Relaxed surfaces of Sr3Ti2O7 (I4/mmm)

Miller indices refer to the conventional cell with roughly a = 3.9 Å, c = 20.4 Å. A slab's termination, or an adsorbate's site, needn't be the most stable one. Unless it was free, the lattice is the bulk crystal's, which may come from another functional.

A (312) slab (63 O, 27 Sr and 18 Ti atoms), relaxed in r2SCAN:
108
Lattice="10.5391 0 0 -2.8895 11.9964 0 0 0 26.7466" pbc="T T F"
O 6.227 1.893 7.809
Sr 3.745 0.88 7.953
O -0.389 10.5 8.067
O 9.644 2.52 8.184
O 0.921 4.582 8.207
Ti 7.972 1.744 8.4
Ti 1.08 2.944 8.737
Sr 8.386 8.261 8.679
O 8.253 0.043 8.916
O 3.071 3.017 8.911
O 7.015 5.937 8.89
O 1.466 0.914 9.074
Sr 1.451 9.303 9.133
Sr 5.445 3.836 9.257
O 0.05 7.163 9.294
O 3.813 9.863 9.488
O 7.624 10.505 9.451
Ti 5.611 10.234 9.642
Ti -1.139 11.147 9.585
Sr 9.157 4.763 9.722
O 7.643 2.505 10.022
O 6.113 8.411 9.959
Sr 2.131 5.59 10.114
O 0.988 11.722 10.117
O 0.732 3.244 10.509
O 4.577 6.017 10.502
Ti 6.389 6.556 10.471
Sr 6.196 0.204 10.647
O -0.659 9.409 10.59
O 8.373 7.136 10.949
Sr 9.821 1.097 10.995
Ti -0.266 7.555 11.061
Sr 2.882 1.924 11.292
O 6.877 4.813 11.335
O 5.533 10.777 11.339
O 1.656 8.023 11.395
O 5.32 2.532 11.575
O 0.085 5.709 11.708
Sr 4.023 8.53 11.738
O -1.447 11.77 11.687
Ti 7.164 3.053 11.969
Sr 7.678 9.397 12.139
O 9.102 3.445 12.156
O 7.59 1.173 12.533
Ti 0.455 3.949 12.463
O 2.355 4.362 12.536
O 6.089 7.19 12.539
Sr 0.697 10.356 12.508
Sr 4.758 4.935 12.915
O 3.147 10.929 12.908
O 0.81 2.098 12.988
O -0.605 8.118 13.025
Ti 5.016 11.386 13.29
Sr 8.372 5.824 13.373
O 6.927 11.822 13.373
Ti 1.189 0.262 13.457
O 6.81 3.531 13.722
O 3.058 0.719 13.839
Sr 1.447 6.714 13.831
O 5.395 9.551 13.759
Sr 5.508 1.292 14.238
O 0.116 4.458 14.208
O 3.85 7.286 14.211
O -1.385 10.476 14.213
Ti 5.75 7.699 14.284
Sr 9.066 2.251 14.608
O 7.642 8.204 14.591
Ti -0.959 8.596 14.777
Sr 2.182 3.118 15.008
O 6.12 5.939 15.039
O 4.762 11.875 15.06
O 0.885 9.117 15.172
O 0.672 0.871 15.407
O 4.549 3.625 15.352
O -0.672 6.835 15.411
Sr 3.323 9.725 15.455
Ti 6.471 4.094 15.685
O 8.371 4.513 15.798
Sr 6.923 10.552 15.752
Sr 0.009 11.444 16.099
O 6.864 2.239 16.157
O 1.628 5.631 16.244
O 5.473 8.405 16.237
Ti -0.184 5.093 16.276
Sr 4.074 6.058 16.632
O 2.327 11.923 16.629
O -1.438 9.143 16.724
O 0.092 3.238 16.788
Sr 7.587 6.886 17.025
Ti 0.594 1.414 17.105
Ti 7.344 0.502 17.162
O 9.12 1.144 17.296
O 2.392 1.786 17.258
O 6.155 4.485 17.453
Sr 0.76 7.813 17.49
Sr 4.754 2.346 17.613
O 4.739 10.734 17.673
O 3.133 8.632 17.835
O -2.048 11.606 17.831
O -0.81 5.712 17.857
Ti 5.125 8.704 18.01
Sr 8.359 3.388 18.068
Ti -1.767 9.905 18.346
O 5.284 7.066 18.539
O 7.1 9.129 18.562
O 6.594 1.149 18.68
Sr 2.46 10.768 18.794
O -0.023 9.755 18.937

A (211) slab (84 O, 36 Sr and 24 Ti atoms), relaxed in r2SCAN:
144
Lattice="10.5391 0 0 -4.3342 16.9038 0 0 0 25.8321" pbc="T T F"
O -2.561 15.308 7.068
Sr 0.341 0.226 7.779
O 7.486 3.794 7.937
O 5.68 12.573 7.941
O 2.185 6.514 7.981
Sr 4.649 7.447 8.238
Sr 2.621 15.94 8.204
O -1.247 5.83 8.277
O 0.364 15.245 8.343
Ti -1.476 15.178 8.42
O 1.468 2.367 8.517
O -0.618 10.933 8.538
Ti 0.44 6.557 8.586
O 8.326 1.11 8.657
Ti 7.331 5.322 8.73
O 5.858 9.615 8.729
O 5.326 5.177 8.907
Ti 4.89 13.758 8.919
O 5.072 15.6 8.948
O 3.069 13.533 9.018
Sr 2.958 4.391 9.139
Sr -2.932 11.692 9.205
Sr 0.722 12.851 9.261
O 0.156 8.126 9.4
O -2.034 16.631 9.406
Sr -0.719 3.43 9.453
O 6.911 7.204 9.454
Sr 6.274 2.57 9.687
O -1.691 13.85 9.711
Sr 4.02 10.886 9.811
Ti -0.244 9.978 9.951
Ti 2.057 1.569 10.065
O 3.872 2.026 10.098
O 0.789 5.537 10.054
Ti 6.544 8.866 10.208
O 1.634 10.401 10.188
Ti 8.727 0.516 10.321
O 0.03 0.88 10.307
O -2.196 9.451 10.337
O 7.672 4.726 10.432
O 2.534 16.634 10.531
O 4.489 8.266 10.609
O 5.4 13.3 10.611
Sr 0.089 16.305 10.925
Sr 2.138 7.848 10.994
O 1.551 3.12 11.088
O -0.65 11.564 11.14
O 8.288 2.098 11.234
Sr -1.487 6.935 11.181
Sr -3.545 15.337 11.203
O 6.045 10.622 11.282
Sr 5.495 5.934 11.423
O 0.842 13.807 11.645
Sr 3.273 14.334 11.631
O 3.063 5.334 11.67
O 2.283 0.685 11.933
O -0.7 4.308 11.991
Ti 1.23 4.787 11.959
O 0.018 9.042 11.988
Ti -1.052 13.212 11.968
O -2.92 12.791 12.101
O 4.738 16.34 12.126
O 6.841 8 12.18
O 6.059 3.376 12.306
Ti 7.973 3.826 12.263
Ti 5.742 12.202 12.28
O 3.792 11.839 12.385
O -1.392 15.031 12.514
Sr 1.377 11.172 12.622
Sr 3.635 2.793 12.682
O 0.754 6.524 12.725
Sr -2.228 10.23 12.856
Sr 0.061 1.825 12.976
O 7.618 5.531 13.107
Sr 6.995 0.882 13.211
Sr 4.737 9.262 13.15
O 5.43 13.927 13.318
O 4.58 0.216 13.447
O 2.313 8.679 13.526
Ti 0.399 8.229 13.569
Ti -1.704 16.757 13.552
O 1.531 4.055 13.653
O -0.7 12.618 13.706
O -3.581 16.168 13.731
O 8.354 3.013 13.844
O -1.467 7.747 13.841
Ti 7.142 7.268 13.873
O 6.089 11.37 13.899
Ti 5.09 15.747 13.864
O 5.309 6.721 14.162
Sr 0.765 14.625 14.201
O 3.195 15.152 14.187
Sr 2.877 6.121 14.409
O 2.327 1.433 14.55
O 0.084 9.957 14.598
Sr -2.956 13.621 14.629
O 9.022 0.491 14.692
Sr -0.68 5.12 14.651
O 6.821 8.935 14.744
Sr 6.234 4.207 14.838
Sr 3.949 12.653 14.907
O 3.883 3.789 15.223
O -1.362 15.659 15.222
O 1.504 12.324 15.301
O 0.7 7.329 15.4
O 0.029 2.603 15.495
O -2.197 11.174 15.526
Ti -0.355 11.539 15.511
O 6.739 1.653 15.644
Ti 1.828 3.189 15.624
O 4.5 10.029 15.734
O 7.583 6.518 15.778
Ti 6.315 10.486 15.767
Ti 8.616 2.077 15.881
Sr 4.352 1.169 16.021
Sr 2.098 9.485 16.145
O 5.729 15.109 16.122
O 8.216 3.928 16.432
O 1.461 4.85 16.378
Sr -1.448 8.625 16.379
O 6.072 12.328 16.426
Sr 0.765 0.363 16.628
Sr 3.316 16.108 16.571
Sr 5.414 7.664 16.693
O 0.969 15.426 16.814
O 3.046 6.878 16.925
O -1.034 13.359 16.884
Ti -0.852 15.2 16.913
O 2.514 2.44 17.103
Ti 1.041 6.733 17.102
Ti 7.932 5.498 17.246
O 0.046 10.945 17.175
O 8.99 1.122 17.294
O 6.904 9.688 17.315
Ti 5.514 13.781 17.412
O 3.674 13.714 17.489
Sr 3.723 4.608 17.594
O -0.92 6.225 17.555
Sr 1.417 13.019 17.628
O 6.187 5.541 17.851
O 0.886 8.261 17.895
O -1.642 16.386 17.891
Sr -2.508 11.829 18.053
O 6.599 13.651 18.764
